Relaxed surfaces of Ta10S21 (Pmma)

Miller indices refer to the conventional cell with roughly a = 42.7 Å, b = 3.4 Å, c = 8.5 Å. A slab's termination, or an adsorbate's site, needn't be the most stable one. Unless it was free, the lattice is the bulk crystal's, which may come from another functional.

A (213) slab (210 S and 100 Ta atoms), relaxed in r2SCAN+rVV10 with the first 122 atoms held:
310
Lattice="13.1659 0 0 5.1764 43.1474 0 0 0 25.727" pbc="T T F"
S 7.675 15.182 10.833
S 10.842 3.928 10.873
S 8.156 10.227 10.915
S 13.475 24.839 10.861
Ta 13.302 27.367 10.907
S 5.578 40.802 10.883
S 10.176 12.748 10.958
S 13.185 29.872 11.017
S 8.391 34.319 10.976
Ta 15.849 25.306 11.124
Ta 13.296 3.728 11.166
Ta 10.63 10.193 11.248
S 2.99 22.769 11.239
Ta 8.026 40.592 11.168
S 2.504 3.218 11.331
S 12.919 9.161 11.259
S 15.756 27.681 11.251
Ta 10.85 34.32 11.295
S 10.407 40.055 11.338
S 13.185 33.67 11.399
S 13.388 6.081 11.514
S 12.919 11.203 11.464
S 5.562 20.52 11.468
S 5.137 25.444 11.451
Ta 5.438 22.919 11.56
S 10.893 36.68 11.584
S 8.15 42.961 11.555
S 8.161 18.44 11.746
Ta 2.677 5.705 11.79
Ta 7.989 20.926 11.79
S 7.818 23.411 11.833
Ta 13.302 36.147 11.789
Ta 10.578 42.499 11.79
S 5.086 5.171 11.995
Ta 10.541 18.932 12.019
S 13.005 42.037 12.024
S 10.842 16.408 12.128
S 10.417 21.332 12.111
S 16.225 30.649 12.115
S 15.756 35.771 12.065
S 5.572 1.797 12.242
S 2.794 8.181 12.18
S 13.475 38.633 12.248
Ta 5.129 7.532 12.284
S 13.388 14.171 12.328
S 12.989 19.082 12.34
Ta 5.349 31.658 12.331
S 16.225 32.69 12.32
Ta 7.953 1.26 12.412
Ta 15.849 38.123 12.413
Ta 13.296 16.545 12.455
S 7.588 7.532 12.603
S 2.794 11.98 12.562
S 5.803 29.104 12.621
S 10.401 1.049 12.696
Ta 2.677 14.484 12.673
S 2.504 17.012 12.718
S 8.304 26.669 12.747
S 7.823 31.625 12.664
S 5.137 37.923 12.706
Ta 5.129 12.595 12.793
Ta 8.262 29.04 12.934
S 8.254 3.712 13.021
S 5.086 14.966 12.98
S 10.887 24.623 13.009
S 16.156 40.586 13.031
S 5.568 10.011 13.063
S 7.588 12.532 13.106
Ta 10.714 27.151 13.054
S 5.803 34.103 13.124
S 10.597 29.656 13.165
Ta 10.708 3.512 13.314
Ta 13.261 25.09 13.272
Ta 5.438 40.376 13.315
S 10.331 8.945 13.407
Ta 8.042 9.977 13.396
S 13.568 22.553 13.387
S 13.168 27.465 13.399
Ta 8.262 34.104 13.443
S 13.081 3.002 13.479
S 10.597 33.454 13.547
S 7.818 39.839 13.485
S 10.331 10.987 13.612
S 2.974 20.304 13.616
S 15.715 25.228 13.599
S 10.8 5.865 13.662
Ta 2.85 22.703 13.708
S 8.304 36.464 13.732
S 5.562 42.745 13.703
Ta 13.255 5.489 13.938
S 5.572 18.224 13.894
Ta 5.401 20.71 13.937
Ta 10.714 35.931 13.937
Ta 7.989 42.283 13.937
S 5.23 23.195 13.981
S 2.498 4.955 14.143
Ta 7.953 18.716 14.167
S 13.168 35.555 14.213
S 10.417 41.821 14.172
S 13.372 7.965 14.328
S 8.254 16.192 14.276
S 7.829 21.116 14.259
S 13.637 30.433 14.263
S 2.984 1.581 14.389
Ta 2.541 7.316 14.432
S 10.887 38.417 14.396
S 10.8 13.955 14.476
S 10.401 18.866 14.488
Ta 15.927 31.442 14.479
S 13.637 32.474 14.468
Ta 5.364 1.044 14.559
Ta 10.708 16.329 14.603
Ta 13.261 37.907 14.561
S 13.372 11.764 14.71
S 7.813 0.833 14.844
S 5 7.316 14.751
Ta 13.255 14.268 14.82
S 16.38 28.888 14.769
S 5.234 31.409 14.812
S 13.081 16.796 14.866
S 5.716 26.453 14.894
S 15.715 37.707 14.854
S 13.427 18.603 7.349
S 15.685 21.528 7.423
S 18.278 42.695 7.376
S 10.593 5.846 7.46
S 4.944 19.345 7.544
S 8.02 36.345 7.55
S 12.785 8.533 7.68
S 7.499 17.189 7.729
S 2.845 16.716 7.794
Ta 13.527 20.907 7.752
S 8.317 31.055 7.831
Ta 10.949 0.081 7.88
S 2.368 1.739 7.878
S 10.865 2.422 7.89
S 8.279 8.485 7.905
S 10.414 38.721 7.881
S 2.083 11.257 8.031
S 12.579 12.669 7.993
S 5.422 14.688 7.979
S 8.301 33.094 7.99
S 5.793 38.97 8.004
Ta 2.55 19.178 8.059
S 12.943 32.061 8.079
S 8.049 12.542 8.16
S 10.164 15.185 8.199
S 11.032 29.573 8.21
S 15.667 29.834 8.18
Ta 10.548 7.848 8.27
Ta 5.145 17.146 8.304
S 12.823 40.909 8.257
Ta 13.156 1.721 8.448
S 13.503 27.21 8.372
S 5.043 27.607 8.397
Ta 8.071 38.355 8.396
S 4.994 3.814 8.454
Ta 7.754 14.982 8.544
Ta 10.49 32.032 8.509
S 15.645 34.228 8.54
S 16.124 25.098 8.617
S 13.508 4.166 8.665
Ta 10.38 12.932 8.693
S 7.65 25.439 8.734
S 11.031 34.485 8.694
S 8.204 41 8.7
S 10.649 10.427 8.821
S 10.203 23.298 8.766
Ta 13.408 29.588 8.76
Ta 15.858 27.539 8.938
Ta 13.274 10.459 9.017
S 5.538 22.926 8.996
Ta 2.708 3.748 9.088
Ta 10.534 40.732 9.113
Ta 5.321 25.363 9.176
Ta 13.396 34.348 9.224
S 5.489 0.03 9.345
S 2.856 6.193 9.3
S 8.069 20.751 9.251
S 13.509 36.743 9.33
S 2.351 9.82 9.486
S 10.724 18.762 9.505
Ta 7.92 23.168 9.526
S 7.618 5.46 9.678
Ta 5.226 5.798 9.79
Ta 13.105 19.153 9.826
Ta 10.377 21.186 9.81
S 5.076 36.033 9.757
Ta 15.897 36.255 9.815
Ta 12.981 42.66 9.8
S 5.415 8.287 9.905
S 12.875 21.629 9.88
S 5.586 30.838 9.936
S 15.486 42.172 9.857
S 8.156 1.931 9.982
S 13.384 16.606 9.971
S 16.088 38.723 9.961
Ta 7.706 7.711 10.099
S 5.555 32.876 10.114
Ta 10.518 1.481 10.237
S 2.816 14.275 10.177
Ta 7.866 31.869 10.205
Ta 5.27 38.369 10.234
S 2.432 19.246 10.343
S 5.282 12.071 10.363
Ta 2.591 16.61 10.378
Ta 5.307 14.544 10.547
S 8.375 29.299 10.469
S 10.255 7.614 10.584
S 5.033 17.171 10.6
S 10.888 26.838 10.589
S 13.035 1.224 10.693
Ta 7.542 12.725 10.671
S 7.771 38.012 10.676
Ta 10.81 29.199 10.785
S 10.336 31.798 10.769
Ta 2.584 12.438 14.937
S 5.609 3.569 15.03
S 3.056 9.835 14.955
S 2.502 14.794 15.143
S 8.319 24.428 15.112
Ta 5.819 28.905 15.062
S 16.357 34.005 15.097
S 13.5 40.481 15.132
Ta 8.079 27.069 15.175
S 5.017 12.339 15.26
S 10.944 22.258 15.393
Ta 10.765 24.948 15.365
S 8.085 29.537 15.361
Ta 8.096 3.22 15.455
Ta 5.513 9.775 15.529
Ta 16.012 40.138 15.492
S 7.842 8.78 15.622
S 10.561 27.289 15.554
Ta 5.746 33.88 15.566
S 5.683 36.359 15.617
S 8.07 33.159 15.744
S 10.501 2.923 15.771
S 7.8 10.817 15.781
S 13.127 24.978 15.766
S 5.19 39.783 15.784
Ta 10.844 5.361 15.909
S 13.641 20.071 15.917
Ta 2.836 20.376 15.91
Ta 13.455 22.403 15.914
Ta 5.374 42.242 15.943
S 8.343 5.68 15.965
Ta 7.974 35.559 15.994
S 16.203 42.47 15.992
Ta 5.409 18.415 16.189
S 15.782 22.831 16.226
S 11.153 30.556 16.306
S 13.149 4.884 16.412
S 7.756 41.747 16.41
Ta 13.205 7.305 16.518
S 5.209 20.81 16.467
S 10.433 35.46 16.463
Ta 2.849 1.047 16.632
Ta 8.042 16.25 16.551
Ta 11.12 37.7 16.602
S 7.802 18.676 16.731
Ta 13.359 31.316 16.708
Ta 10.693 14.076 16.79
S 3.117 18.199 16.81
S 2.406 7.141 17.023
Ta 13.155 12.053 16.967
S 5.718 16.138 16.979
Ta 16.167 28.732 17.039
S 15.943 31.282 16.965
S 13.334 37.4 17.033
S 5.16 0.55 17.052
S 10.41 16.516 17.102
S 10.953 7.344 17.249
Ta 2.928 9.608 17.22
Ta 5.6 26.709 17.172
S 0.519 0.998 17.295
Ta 5.49 2.995 17.261
S 8.341 13.999 17.317
S 13.043 14.423 17.356
Ta 8.142 24.518 17.403
Ta 16.209 33.749 17.365
Ta 13.26 40.034 17.399
S 10.895 11.779 17.537
S 2.367 12.058 17.515
S 16.328 26.498 17.512
S 5.324 29.14 17.575
S 13.923 29.079 17.644
S 5.113 8.551 17.743
S 13.633 9.561 17.653
Ta 10.643 22.121 17.688
S 7.943 26.961 17.74
S 7.802 2.239 17.802
S 3.106 3.064 17.82
Ta 5.534 35.506 17.784
S 15.549 39.531 17.762
Ta 7.69 4.553 17.906
S 5.101 10.581 17.916
S 10.452 24.777 17.905
S 11.416 31.784 17.937
S 13.947 33.464 17.884
S 10.798 39.572 17.868
S 5.797 24.503 18.003
S 5.318 33.111 17.961
S 10.708 19.996 18.15
S 8.255 22.311 18.157
S 12.916 22.662 18.205
S 16.417 35.895 18.3
S 7.715 36.061 18.379
S 13.136 41.959 18.392
S 5.565 5.121 18.468

A (910) slab (168 S and 80 Ta atoms), relaxed in r2SCAN+rVV10 with the first 126 atoms held:
248
Lattice="8.4328 0 0 0 52.5653 0 0 0 28.8382" pbc="T T F"
Ta 2.102 9.738 11.667
S 8.172 36.021 11.667
S 7.039 39.045 11.74
Ta 8.008 12.789 11.759
S 2.504 27.442 11.795
S 0.492 41.985 11.754
Ta 6.2 4.19 11.873
S 2.05 33.489 11.941
S 4.668 24.819 12.005
Ta 4.244 1.56 12.079
S 6.663 22.037 12.103
S 4.045 30.756 12.073
Ta 1.963 51.249 12.11
S 6 27.982 12.177
S 0.267 19.397 12.301
S 4.777 36.859 12.259
S 8.166 25.389 12.408
Ta 0 48.676 12.355
S 3.656 7.928 12.451
S 2.433 16.804 12.533
S 4.388 14.031 12.636
S 1.77 22.749 12.606
Ta 4.189 43.226 12.631
Ta 6.47 46.102 12.6
S 3.765 19.968 12.704
S 6.383 11.297 12.768
Ta 2.233 40.596 12.836
S 5.929 17.344 12.914
S 7.941 2.801 12.955
S 1.394 5.741 12.969
S 0.261 8.766 13.043
Ta 0.425 31.998 12.951
Ta 6.331 35.048 13.043
S 1.394 11.79 13.116
S 7.941 14.73 13.131
Ta 0.425 38.099 13.135
S 5.929 0.187 13.172
Ta 2.233 29.5 13.25
S 6.383 6.234 13.317
S 4.388 3.501 13.449
S 3.765 50.129 13.381
Ta 6.47 23.994 13.486
Ta 4.189 26.871 13.455
S 1.77 47.347 13.479
S 2.433 0.727 13.553
S 3.656 9.604 13.635
Ta 0 21.421 13.731
S 8.166 44.707 13.677
S 4.777 33.238 13.827
S 0.267 50.699 13.784
S 6 42.115 13.909
Ta 4.244 15.971 14.007
Ta 1.963 18.847 13.976
S 4.045 39.341 14.012
S 6.663 48.06 13.983
S 2.05 36.607 14.144
S 4.668 45.278 14.081
Ta 6.2 13.341 14.212
Ta 8.008 4.743 14.327
S 0.492 28.111 14.331
S 7.039 31.051 14.346
S 2.504 42.654 14.29
Ta 2.102 7.793 14.419
S 8.172 34.076 14.419
Ta 8.008 10.844 14.511
S 2.504 25.497 14.548
S 7.039 37.1 14.493
S 0.492 40.041 14.507
Ta 6.2 2.245 14.626
S 2.05 31.544 14.694
S 4.668 22.874 14.758
S 4.045 28.811 14.826
Ta 4.244 52.181 14.831
S 6.663 20.092 14.855
S 6 26.037 14.929
Ta 1.963 49.304 14.862
S 4.777 34.914 15.011
S 0.267 17.452 15.054
Ta 0 46.731 15.107
S 3.656 5.983 15.203
S 8.166 23.444 15.161
S 2.433 14.86 15.285
S 4.388 12.086 15.389
S 1.77 20.805 15.359
Ta 4.189 41.281 15.383
Ta 6.47 44.158 15.352
S 6.383 9.352 15.521
S 3.765 18.023 15.457
Ta 2.233 38.651 15.589
S 7.941 0.856 15.708
S 1.394 3.796 15.722
S 5.929 15.399 15.667
Ta 0.425 30.053 15.703
S 0.261 6.821 15.795
Ta 6.331 33.103 15.795
S 1.394 9.845 15.869
S 7.941 12.786 15.883
Ta 0.425 36.154 15.887
S 5.929 50.807 15.924
Ta 2.233 27.555 16.002
S 6.383 4.289 16.07
S 3.765 48.184 16.134
S 4.388 1.556 16.202
Ta 6.47 22.049 16.238
Ta 4.189 24.926 16.207
S 1.77 45.402 16.232
S 2.433 51.347 16.305
S 3.656 7.659 16.387
S 8.166 42.763 16.43
Ta 0 19.476 16.483
S 0.267 48.755 16.537
S 4.777 31.293 16.58
Ta 1.963 16.903 16.729
S 6 40.17 16.661
S 6.663 46.115 16.735
Ta 4.244 14.026 16.76
S 4.045 37.396 16.765
S 4.668 43.333 16.833
S 2.05 34.663 16.897
Ta 6.2 11.396 16.965
S 2.504 40.71 17.043
Ta 8.008 2.798 17.08
S 0.492 26.166 17.084
S 7.039 29.107 17.098
Ta 2.102 5.848 17.172
S 8.172 32.131 17.172
S 5.357 4.654 7.633
S 7.291 7.569 7.577
S 3.351 1.86 7.75
S 1.162 51.766 7.912
S 7.497 49.1 8.07
S 5.547 46.383 8.297
S 3.431 43.688 8.439
S 1.339 40.907 8.637
S 1.006 32.503 8.776
S 7.272 35.414 8.82
S 3.09 29.881 8.993
S 5.181 27.191 9.19
Ta 4.333 3.402 9.321
S 7.412 24.581 9.313
Ta 2.228 0.657 9.449
Ta 6.276 6.144 9.351
Ta 8.024 8.678 9.437
S 0.953 21.88 9.48
S 3.454 9.833 9.642
S 2.939 19.166 9.717
Ta 0.092 50.51 9.684
S 5.128 16.539 9.821
S 7.121 13.889 9.91
Ta 6.543 47.907 9.9
Ta 4.458 45.186 10.014
S 7.949 4.708 10.135
S 1.457 7.6 10.236
S 0.21 10.856 10.183
Ta 2.386 42.49 10.213
S 5.955 2.115 10.354
Ta 0.223 33.854 10.448
Ta 6.43 36.77 10.513
Ta 0.523 40.002 10.6
S 3.853 52.031 10.564
S 2.395 2.725 10.745
S 4.348 5.422 10.682
Ta 4.115 28.718 10.732
Ta 2.075 31.35 10.684
S 1.8 49.279 10.655
S 6.211 8.233 10.774
S 3.489 11.526 10.79
S 0.314 0.097 10.882
Ta 6.311 25.957 10.882
S 8.199 46.621 10.873
Ta 8.357 23.29 11.126
S 4.669 35.217 11.05
S 6.092 43.996 11.111
S 6.641 49.995 11.149
S 4.088 41.252 11.194
Ta 1.895 20.688 11.288
S 4.616 47.267 11.3
Ta 4.071 17.935 11.403
S 2.13 38.514 11.379
S 2.526 44.628 11.409
Ta 7.974 6.643 11.593
Ta 6.093 15.255 11.625
S 0.421 29.975 11.573
S 6.899 32.882 11.57
Ta 6.085 0.381 17.24
Ta 7.981 8.959 17.222
S 6.919 35.279 17.275
S 0.468 38.154 17.288
S 2.542 23.513 17.424
Ta 4.087 50.224 17.431
S 4.618 20.877 17.54
S 2.107 29.604 17.459
Ta 1.897 47.466 17.553
S 6.64 18.152 17.681
S 6.08 24.153 17.742
S 4.028 26.859 17.68
Ta 8.358 44.865 17.71
S 4.913 32.917 17.846
S 3.74 4.109 18.026
S 0.307 15.499 17.96
S 8.198 21.529 17.966
Ta 6.32 42.211 17.957
S 2.397 12.882 18.097
Ta 4.135 39.455 18.116
S 4.379 10.184 18.236
S 1.803 18.876 18.181
Ta 2.135 36.772 18.155
S 8.418 5.044 18.276
S 3.855 16.133 18.266
Ta 0.434 28.339 18.435
S 6.382 7.462 18.467
S 5.973 13.506 18.457
Ta 0.132 34.216 18.495
S 8.004 10.944 18.632
Ta 2.288 25.653 18.64
S 1.475 8.021 18.662
Ta 6.411 31.014 18.739
S 1.331 1.967 18.798
S 6.486 2.111 18.792
Ta 6.549 20.232 18.933
Ta 4.465 22.94 18.853
S 5.239 51.558 19.019
S 2.957 48.981 19.117
S 3.627 5.751 19.239
Ta 0.091 17.653 19.153
Ta 1.753 4.134 19.442
Ta 2.224 14.959 19.388
S 0.961 46.265 19.359
Ta 4.339 12.251 19.508
S 4.785 29.375 19.456
S 7.369 43.607 19.531
Ta 6.342 9.648 19.599
S 5.188 40.977 19.654
S 3.142 38.268 19.84
Ta 8.257 7.016 19.906
S 8.225 29.994 19.99
S 1.191 35.598 20.037
S 7.349 33.076 20.068
S 1.202 26.965 20.256
S 3.366 24.37 20.387
S 5.568 21.749 20.551
S 4.925 31.062 20.608
S 7.497 19.048 20.772
S 1.182 16.423 20.929
S 3.329 13.76 21.096
S 0.869 5.403 21.325
S 5.365 11.09 21.277
S 7.576 8.555 21.455

A (910) slab (168 S and 80 Ta atoms), relaxed in r2SCAN+rVV10 with the first 138 atoms held:
248
Lattice="8.4328 0 0 0 52.5653 0 0 0 29.3425" pbc="T T F"
Ta 2.102 9.738 11.667
S 8.172 36.021 11.667
S 7.039 39.045 11.74
Ta 8.008 12.789 11.759
S 2.504 27.442 11.795
S 0.492 41.985 11.754
Ta 6.2 4.19 11.873
S 2.05 33.489 11.941
S 4.668 24.819 12.005
Ta 4.244 1.56 12.079
S 6.663 22.037 12.103
S 4.045 30.756 12.073
Ta 1.963 51.249 12.11
S 6 27.982 12.177
S 0.267 19.397 12.301
S 4.777 36.859 12.259
S 8.166 25.389 12.408
Ta 0 48.676 12.355
S 3.656 7.928 12.451
S 2.433 16.804 12.533
S 4.388 14.031 12.636
S 1.77 22.749 12.606
Ta 4.189 43.226 12.631
Ta 6.47 46.102 12.6
S 3.765 19.968 12.704
S 6.383 11.297 12.768
Ta 2.233 40.596 12.836
S 5.929 17.344 12.914
S 7.941 2.801 12.955
S 1.394 5.741 12.969
S 0.261 8.766 13.043
Ta 0.425 31.998 12.951
Ta 6.331 35.048 13.043
S 1.394 11.79 13.116
S 7.941 14.73 13.131
Ta 0.425 38.099 13.135
S 5.929 0.187 13.172
Ta 2.233 29.5 13.25
S 6.383 6.234 13.317
S 4.388 3.501 13.449
S 3.765 50.129 13.381
Ta 6.47 23.994 13.486
Ta 4.189 26.871 13.455
S 1.77 47.347 13.479
S 2.433 0.727 13.553
S 3.656 9.604 13.635
Ta 0 21.421 13.731
S 8.166 44.707 13.677
S 4.777 33.238 13.827
S 0.267 50.699 13.784
S 6 42.115 13.909
Ta 4.244 15.971 14.007
Ta 1.963 18.847 13.976
S 4.045 39.341 14.012
S 6.663 48.06 13.983
S 2.05 36.607 14.144
S 4.668 45.278 14.081
Ta 6.2 13.341 14.212
Ta 8.008 4.743 14.327
S 0.492 28.111 14.331
S 7.039 31.051 14.346
S 2.504 42.654 14.29
Ta 2.102 7.793 14.419
S 8.172 34.076 14.419
Ta 8.008 10.844 14.511
S 2.504 25.497 14.548
S 7.039 37.1 14.493
S 0.492 40.041 14.507
Ta 6.2 2.245 14.626
S 2.05 31.544 14.694
S 4.668 22.874 14.758
S 4.045 28.811 14.826
Ta 4.244 52.181 14.831
S 6.663 20.092 14.855
S 6 26.037 14.929
Ta 1.963 49.304 14.862
S 4.777 34.914 15.011
S 0.267 17.452 15.054
Ta 0 46.731 15.107
S 3.656 5.983 15.203
S 8.166 23.444 15.161
S 2.433 14.86 15.285
S 4.388 12.086 15.389
S 1.77 20.805 15.359
Ta 4.189 41.281 15.383
Ta 6.47 44.158 15.352
S 6.383 9.352 15.521
S 3.765 18.023 15.457
Ta 2.233 38.651 15.589
S 7.941 0.856 15.708
S 1.394 3.796 15.722
S 5.929 15.399 15.667
Ta 0.425 30.053 15.703
S 0.261 6.821 15.795
Ta 6.331 33.103 15.795
S 1.394 9.845 15.869
S 7.941 12.786 15.883
Ta 0.425 36.154 15.887
S 5.929 50.807 15.924
Ta 2.233 27.555 16.002
S 6.383 4.289 16.07
S 3.765 48.184 16.134
S 4.388 1.556 16.202
Ta 6.47 22.049 16.238
Ta 4.189 24.926 16.207
S 1.77 45.402 16.232
S 2.433 51.347 16.305
S 3.656 7.659 16.387
S 8.166 42.763 16.43
Ta 0 19.476 16.483
S 0.267 48.755 16.537
S 4.777 31.293 16.58
Ta 1.963 16.903 16.729
S 6 40.17 16.661
S 6.663 46.115 16.735
Ta 4.244 14.026 16.76
S 4.045 37.396 16.765
S 4.668 43.333 16.833
S 2.05 34.663 16.897
Ta 6.2 11.396 16.965
S 2.504 40.71 17.043
Ta 8.008 2.798 17.08
S 0.492 26.166 17.084
S 7.039 29.107 17.098
Ta 2.102 5.848 17.172
S 8.172 32.131 17.172
S 7.039 35.155 17.245
Ta 8.008 8.899 17.264
S 2.504 23.552 17.3
S 0.492 38.096 17.259
Ta 6.2 0.3 17.378
S 2.05 29.6 17.446
S 4.668 20.929 17.51
S 6.663 18.147 17.608
S 4.045 26.866 17.578
Ta 1.963 47.36 17.615
Ta 4.244 50.236 17.584
S 6 24.092 17.682
S 5.424 4.688 7.65
S 7.434 7.635 7.635
S 3.421 1.868 7.756
S 1.165 51.799 7.923
S 7.5 49.114 8.075
S 5.562 46.382 8.297
S 3.432 43.689 8.44
S 1.336 40.909 8.637
S 1.007 32.505 8.776
S 7.272 35.415 8.819
S 3.096 29.886 8.992
S 5.172 27.185 9.188
Ta 4.39 3.43 9.334
S 7.412 24.581 9.314
Ta 2.269 0.69 9.442
Ta 6.313 6.208 9.361
Ta 8.028 8.812 9.492
S 0.956 21.882 9.478
S 2.939 19.164 9.718
Ta 0.103 50.523 9.688
S 5.141 16.54 9.819
S 7.097 13.837 9.908
Ta 6.552 47.916 9.903
S 0.687 11.01 10.035
Ta 4.466 45.19 10.008
S 7.983 4.781 10.164
S 1.584 7.797 10.181
Ta 2.384 42.489 10.211
S 5.987 2.116 10.366
Ta 0.223 33.854 10.449
Ta 6.429 36.769 10.512
Ta 0.523 40 10.601
S 3.864 52.032 10.568
S 2.418 2.748 10.739
S 4.382 5.457 10.683
S 6.173 8.311 10.748
Ta 4.114 28.718 10.732
Ta 2.076 31.352 10.682
S 1.807 49.28 10.659
S 0.343 0.109 10.879
Ta 6.31 25.96 10.88
S 8.203 46.623 10.876
Ta 8.36 23.287 11.125
S 4.669 35.216 11.051
S 6.094 43.996 11.11
S 4.087 41.253 11.193
S 6.65 50.004 11.152
Ta 1.896 20.688 11.289
S 4.62 47.269 11.295
Ta 4.075 17.934 11.405
S 2.13 38.513 11.38
S 2.531 44.629 11.405
Ta 8 6.757 11.569
Ta 6.093 15.256 11.629
S 0.422 29.977 11.571
S 6.899 32.881 11.57
Ta 8.343 44.844 17.71
S 0.309 15.488 17.948
S 4.919 32.916 17.851
S 8.198 21.532 17.978
Ta 6.325 42.223 17.954
S 3.671 4.054 18.083
S 2.394 12.873 18.088
Ta 4.14 39.462 18.116
S 4.377 10.164 18.223
S 1.8 18.876 18.185
Ta 2.169 36.76 18.165
S 3.852 16.128 18.271
S 6.41 7.371 18.443
Ta 0.422 28.318 18.445
S 0.201 4.869 18.483
S 5.969 13.491 18.465
Ta 0.208 34.156 18.549
S 1.293 1.905 18.587
Ta 2.302 25.667 18.585
S 1.495 7.983 18.684
S 7.981 10.896 18.652
Ta 6.41 30.999 18.741
S 6.434 2.123 18.793
Ta 4.374 22.945 18.823
Ta 6.547 20.218 18.92
Ta 0.08 17.639 19.131
S 3.525 5.756 19.222
S 3.172 48.826 19.156
S 5.558 51.391 19.153
Ta 2.22 14.948 19.387
S 4.771 29.363 19.432
S 1.042 46.172 19.401
Ta 4.331 12.231 19.508
S 7.312 43.644 19.541
Ta 6.323 9.561 19.586
S 5.193 40.975 19.652
S 3.174 38.249 19.845
Ta 2.007 3.796 19.913
Ta 8.285 6.928 19.935
S 8.199 29.964 20.007
S 7.372 33.042 20.09
S 1.272 35.561 20.064
S 1.274 26.991 20.247
S 3.252 24.319 20.368
S 5.525 21.746 20.504
S 4.899 31.048 20.59
S 7.428 18.991 20.754
S 1.177 16.419 20.916
S 3.324 13.747 21.092
S 5.339 11.05 21.251
S 0.773 5.433 21.438
S 7.46 8.47 21.448
S 2.217 2.163 21.605
S 3.6 3.681 21.694
